Relaxed surfaces of Hg2Ge2As3P (C2)

Miller indices refer to the conventional cell with roughly a = 12.8 Å, b = 6.0 Å, c = 6.0 Å, beta = 117.3°. A slab's termination, or an adsorbate's site, needn't be the most stable one. Unless it was free, the lattice is the bulk crystal's, which may come from another functional.

A (30-1) slab (18 As, 12 Ge, 12 Hg and 6 P atoms), relaxed in r2SCAN+rVV10:
48
Lattice="5.9039 0 0 0 16.3151 0 0 0 24.4378" pbc="T T F"
As 1.516 12.525 6.651
P 1.178 8.063 6.988
As 1.778 16.311 6.982
As 1.463 3.796 7.203
Hg 2.399 10.196 7.408
Hg 2.647 6.161 7.593
Ge 2.703 14.224 7.714
Ge 2.828 1.962 7.868
Hg 0.188 12.048 8.955
Hg 0.059 16 9.049
Ge 0.199 8.055 9.068
As 4.519 9.947 9.138
As 4.725 6.019 9.174
As 4.688 1.985 9.284
Ge 0.175 4.011 9.267
P 4.395 14.047 9.269
As 1.605 8.098 11.093
As 1.791 12.042 11.128
P 1.445 3.923 11.25
Hg 3.054 5.903 11.22
Ge 3.154 9.995 11.188
As 1.648 15.997 11.21
Ge 3.154 14.078 11.28
Hg 2.993 1.943 11.377
Hg 0.041 11.877 13.061
Ge 0.203 3.825 13.25
Hg 0.102 7.916 13.218
P 4.397 9.896 13.188
As 4.6 14.138 13.228
Ge 0.202 16.057 13.158
As 4.743 1.778 13.31
As 4.557 5.722 13.345
Ge 3.127 9.808 15.171
As 1.736 11.835 15.154
P 1.443 16.088 15.169
As 1.567 3.873 15.3
As 1.773 7.8 15.264
Ge 3.151 5.765 15.37
Hg 3.011 14.135 15.389
Hg 3.14 1.772 15.483
Ge 5.78 11.858 16.57
Ge 5.655 15.911 16.724
Hg 5.599 7.659 16.845
Hg 5.351 3.623 17.03
As 4.415 10.024 17.235
P 4.13 5.756 17.45
As 4.73 13.824 17.456
As 4.468 1.294 17.787

A (210) slab (18 As, 12 Ge, 12 Hg and 6 P atoms), relaxed in r2SCAN+rVV10 with the first 16 atoms held:
48
Lattice="5.8655 0 0 0.1217 16.2825 0 0 0 24.5516" pbc="T T F"
P 2.933 7.38 11.135
Hg 4.547 13.645 11.203
Ge 4.368 1.436 11.307
As 3.044 3.478 11.32
Ge 4.37 5.525 11.288
Hg 4.312 9.492 11.29
As 2.822 11.644 11.294
As 2.994 15.783 11.384
P 5.805 1.38 13.168
Hg 1.553 7.644 13.236
Hg 1.319 3.491 13.323
As 5.693 5.643 13.326
Ge 1.496 11.718 13.34
Ge 1.498 15.807 13.32
As 5.866 9.783 13.416
As 0.172 13.76 13.352
P 2.75 2.994 6.837
As 2.459 7.399 6.964
As 3.124 15.485 6.977
As 2.833 11.694 7.219
Hg 3.76 5.219 7.475
Hg 4.03 9.319 7.632
Ge 3.883 1.306 7.723
Ge 4.18 13.542 7.892
Hg 1.585 3.522 9.106
Ge 1.54 7.438 9.197
P 0.175 13.468 9.17
Hg 1.511 15.62 9.168
As 5.704 1.442 9.278
As 5.795 5.563 9.264
As 0.17 9.476 9.272
Ge 1.492 11.503 9.252
P 2.909 11.636 15.244
Hg 4.452 1.485 15.332
As 2.823 15.805 15.349
As 2.997 3.703 15.376
Ge 4.356 5.757 15.363
As 3.009 7.767 15.423
Ge 4.405 9.797 15.428
Hg 4.45 13.622 15.529
Ge 1.081 3.701 16.736
Ge 1.01 15.968 16.913
Hg 0.881 7.833 17.008
Hg 1.024 11.92 16.953
P 5.673 5.513 17.28
As 5.364 9.907 17.639
As 5.846 1.772 17.651
As 5.735 14.142 17.819

A (001) slab (18 As, 12 Ge, 12 Hg and 6 P atoms), relaxed in r2SCAN+rVV10 with the first 24 atoms held:
48
Lattice="6.956 0 0 -1.9451 10.6917 0 0 0 30.5717" pbc="T T F"
Hg 3.202 5.012 11.519
Hg -1.249 10.358 11.519
As 4.213 2.688 12.29
As -0.237 8.033 12.29
Hg -0.309 3.397 13.061
Hg 2.196 8.743 13.061
As 0.835 1.134 13.713
As 3.34 6.48 13.713
Ge 3.139 1.699 14.254
Ge 5.645 7.045 14.254
P -0.126 5.12 14.9
P 2.379 10.466 14.9
Ge 6.562 0.095 15.547
Ge 2.112 5.441 15.547
As 3.152 3.308 16.088
As -1.298 8.654 16.088
Hg 5.623 3.877 16.74
Hg 1.173 9.223 16.74
As 6.635 1.553 17.511
As 2.184 6.898 17.511
Hg 2.112 2.262 18.281
Hg 4.618 7.608 18.281
As 3.257 0 18.933
As 5.762 5.345 18.933
As 3.864 10.045 7.406
Hg -0.709 9.374 8.087
As 5.448 1.666 8.316
As 0.92 7.431 8.372
Ge 3.107 8.34 9.144
Ge 0.467 2.476 9.52
P 4.276 6.278 9.478
P 1.984 0.796 9.605
Ge -0.503 6.635 10.244
Ge 4.145 1.175 10.392
As 0.659 4.479 10.803
As 3.219 9.805 11.034
Ge 5.544 0.68 19.478
Ge 1.072 5.92 19.489
P 4.87 9.442 20.041
P 2.417 4.068 20.084
Ge 0.122 9.654 20.852
Ge 4.564 4.707 21.024
As 5.732 2.446 21.207
Hg 3.175 8.248 21.29
As 0.846 7.349 21.522
Hg 1.441 2.402 21.648
Hg 4.136 1.077 22.574
As 1.838 0.169 22.98

A (20-1) slab (18 As, 12 Ge, 12 Hg and 6 P atoms), relaxed in r2SCAN+rVV10 with the first 24 atoms held:
48
Lattice="7.0071 0 0 -2.0328 10.7088 0 0 0 30.2467" pbc="T T F"
Hg 4.908 0.967 11.659
Hg 0.388 6.322 11.659
P 3.935 3.225 12.244
P -0.585 8.579 12.244
Hg 1.583 2.512 12.829
Hg 4.07 7.866 12.829
As 0.276 4.65 13.671
As 2.763 10.004 13.671
Ge 4.954 4.119 14.165
Ge 0.434 9.474 14.165
As 1.287 0.802 14.831
As 3.774 6.157 14.831
Ge 5.976 0.39 15.497
Ge 1.456 5.744 15.497
As 4.879 2.512 15.991
As 0.359 7.866 15.991
Hg 2.402 2.131 16.833
Hg 4.889 7.486 16.833
P 1.429 4.389 17.418
P 3.917 9.743 17.418
Hg 6.084 3.676 18.003
Hg 1.564 9.03 18.003
As 2.29 0.46 18.845
As 4.777 5.814 18.845
P 2.322 6.444 7.457
Hg 0.044 7.241 7.982
As 2.665 4.214 8.285
As 5.282 9.042 8.362
Ge 3.085 8.094 9.085
As 1.9 10.307 9.416
Ge 0.712 3.346 9.51
As -0.841 5.118 9.585
Ge -0.354 9.881 10.253
Ge 3.948 4.652 10.407
As 0.449 1.32 10.733
As 2.876 6.696 11.004
Ge 2.472 5.156 19.343
Ge 4.979 10.62 19.353
As 5.619 1.849 19.94
As 1.137 7.158 19.876
Ge -1.128 6.894 20.784
Ge 3.411 1.137 20.961
As 2.263 3.412 21.09
Hg 2.859 8.362 21.231
As 5.209 9.22 21.402
Hg -0.377 3.574 21.568
Hg 3.897 4.779 22.406
P -0.922 5.727 22.803
